Relaxed structures from a DFT study of a free-standing (112) film of 8 cation layers cut from tetragonal (P42/nmc) HfO2; indexed on a 3.6 × 3.6 × 5.2 Å cell, with 1 × (O replaced by 2 F) on each face per 36 Å² cell

They can include metastable forms, forms that only their symmetry keeps from distorting, and reference structures, such as a clean host or a free molecule. Many lattices were held, and may come from another functional. Learned potentials proposed many of the starting structures, and made any amorphous part.

A film (4 F, 16 Hf and 30 O atoms), relaxed in r2SCAN+rVV10:
50
Lattice="5.0421 0 0 0 7.2123 0 0 0 30.3" pbc="T T F"
F 2.768 0.156 6.996
F 3.702 4.81 7.93
O 1.163 2.174 8.636
Hf 2.372 0.492 8.816
O 3.568 2.205 8.971
Hf 2.375 3.871 8.996
O 1.421 5.789 9.079
O 3.859 0.011 10.178
Hf 4.975 2.112 10.345
O 3.712 4.232 10.617
O 1.172 3.744 10.724
Hf 0.178 5.765 10.699
O 1.294 0.595 10.787
O 4.066 1.939 12.176
O 1.543 5.727 12.216
Hf 2.614 0.399 12.44
Hf 2.653 4.033 12.448
O 4.029 6.039 12.564
O 1.673 2.298 12.831
O 4.02 3.883 13.975
O 1.333 0.206 14.065
Hf 0.123 2.204 14.111
Hf 0.036 5.81 14.329
O 3.832 0.637 14.417
O 1.445 4.293 14.381
O 1.083 2.054 15.92
O 3.734 5.702 15.885
Hf 2.487 0.532 15.97
Hf 2.398 4.135 16.192
O 1.19 6.137 16.236
O 3.55 2.459 16.322
O 0.85 4.045 17.472
O 3.532 0.303 17.736
Hf 4.909 2.312 17.857
Hf 4.95 5.944 17.86
O 0.974 0.616 18.085
O 3.5 4.398 18.126
O 1.23 5.749 19.513
Hf 2.342 0.576 19.599
O 1.354 2.599 19.577
O 3.855 2.105 19.691
Hf 2.589 4.232 19.956
O 3.706 6.331 20.121
O 1.104 0.553 21.224
Hf 0.151 2.474 21.309
O 3.998 4.138 21.327
Hf 0.15 5.851 21.486
O 1.361 4.171 21.666
F 3.885 1.546 22.402
F 4.783 6.182 23.304

A film (4 F, 16 Hf and 30 O atoms), relaxed in r2SCAN+rVV10:
50
Lattice="5.0421 0 0 0 7.2123 0 0 0 30.3" pbc="T T F"
F 2.538 3.593 7.003
F 0.967 1.268 8.605
O 3.905 5.806 8.661
Hf 2.671 4.12 8.834
O 1.465 5.818 8.865
Hf 2.702 0.199 9.14
O 3.485 2.143 9.271
O 0.927 3.641 9.874
Hf 0.147 5.612 10.373
Hf 0.1 1.953 10.544
O 3.943 0.076 10.792
O 1.423 0.294 10.806
O 3.501 4.425 10.796
O 3.937 2.218 12.223
O 0.903 5.109 12.237
O 1.406 2.38 12.358
Hf 2.664 0.544 12.523
Hf 2.683 4.029 12.608
O 3.385 5.957 13.12
O 0.851 0.24 13.566
Hf 0.162 2.181 14.061
Hf 0.165 5.648 14.177
O 3.942 3.838 14.327
O 3.367 1.132 14.415
O 1.424 3.961 14.456
O 3.944 5.998 15.843
O 0.846 1.615 15.884
O 1.421 6.122 15.974
Hf 2.687 4.313 16.123
Hf 2.684 0.566 16.24
O 3.371 2.507 16.735
O 0.865 4.003 17.181
Hf 0.161 5.93 17.692
Hf 0.143 2.204 17.776
O 3.928 0.367 17.943
O 1.416 0.529 18.075
O 3.425 4.85 18.062
O 3.943 2.452 19.494
O 1.422 2.67 19.507
O 0.982 5.535 19.504
Hf 2.621 0.793 19.756
Hf 2.67 4.346 19.927
O 3.448 6.318 20.427
O 0.967 0.604 21.032
Hf 0.181 2.547 21.158
O 3.987 4.141 21.435
Hf 0.151 5.839 21.465
O 1.385 4.152 21.637
F 3.489 1.477 21.694
F 0.017 6.363 23.297
